Sr2LuO3F (P4/nmm)

This crystal was built from Sr2ScO3F (P4/nmm; itself a constructed crystal) by replacing Sc by Lu.

Structure relaxed by HSE06 in the program VASP. Relaxed separately: r2SCAN (VASP) and the machine-learned potential SevenNet-0+D3(BJ).

Computing times, on virtual CPUs of a shared Intel Xeon server
Method | k-points | One run
HSE06 (VASP) | 3×3×1 | 8.8 min on 6 CPUs
r2SCAN (VASP) | 7×7×2 | 5.7 min on 6 CPUs
mBJ (VASP) | 7×7×2 | 8.1 min on 2 CPUs
CAM-B3LYP (VASP) | 4×4×1 | 7.6 min on 16 CPUs
SevenNet-0+D3(BJ) | n/a | under 1 s on 1 CPU
One run is the wall time to compute the 14-atom cell from scratch, at fixed geometry with those k-points, plus any analysis of its bands, orbitals and charges, which differs between methods. Semilocal runs correct the energies, forces and stresses of HSE06 (VASP) for a coarse k-mesh, and a single run's time leaves them out.

A machine-learned potential finds that this structure, once disturbed, distorts and gains at least 12 meV per atom. The HSE06 k-mesh is coarse, which can put its gap about 0.1 eV off.

The crystal is tetragonal (P4/nmm). Its primitive cell in fractional coordinates:
a, b, c = 4.245, 4.245, 12.919 Å; α, β, γ = 90°, 90°, 90°
O 0.5 0 0.9218
O 0 0.5 0.0782
O 0 0 0.2673
O 0.5 0.5 0.7327
O 0.5 0.5 0.2673
O 0 0 0.7327
F 0.5 0 0.5648
F 0 0.5 0.4352
Lu 0.5 0 0.758
Lu 0 0.5 0.242
Sr 0.5 0 0.102
Sr 0 0.5 0.898
Sr 0.5 0 0.3777
Sr 0 0.5 0.6223

At 0 K, SevenNet-0+D3(BJ) finds it unstable, with imaginary vibration at the zone centre (down to 87i cm⁻¹).

Method | Band gap (eV) | Formation energy (eV/atom) | Volume per atom (Å³) | Harmonic-mean electron mass (m_e)
HSE06 | 4.60 | −3.312 | 16.63 | n/a
r2SCAN | 3.32 | −3.504 | 16.52 | 0.437
SevenNet-0+D3(BJ) | n/a | −3.380 | 16.38 | n/a

In HSE06 the gap is nearly direct; the conduction edge is mainly Sr s and O s. CAM-B3LYP typically makes a semiconductor's gap 2.5 eV too wide. The hybrid CAM-B3LYP in the program VASP disagrees on the band gap, giving 7.59 eV. mBJ in the program VASP disagrees on the harmonic-mean electron mass, giving 0.595 m_e.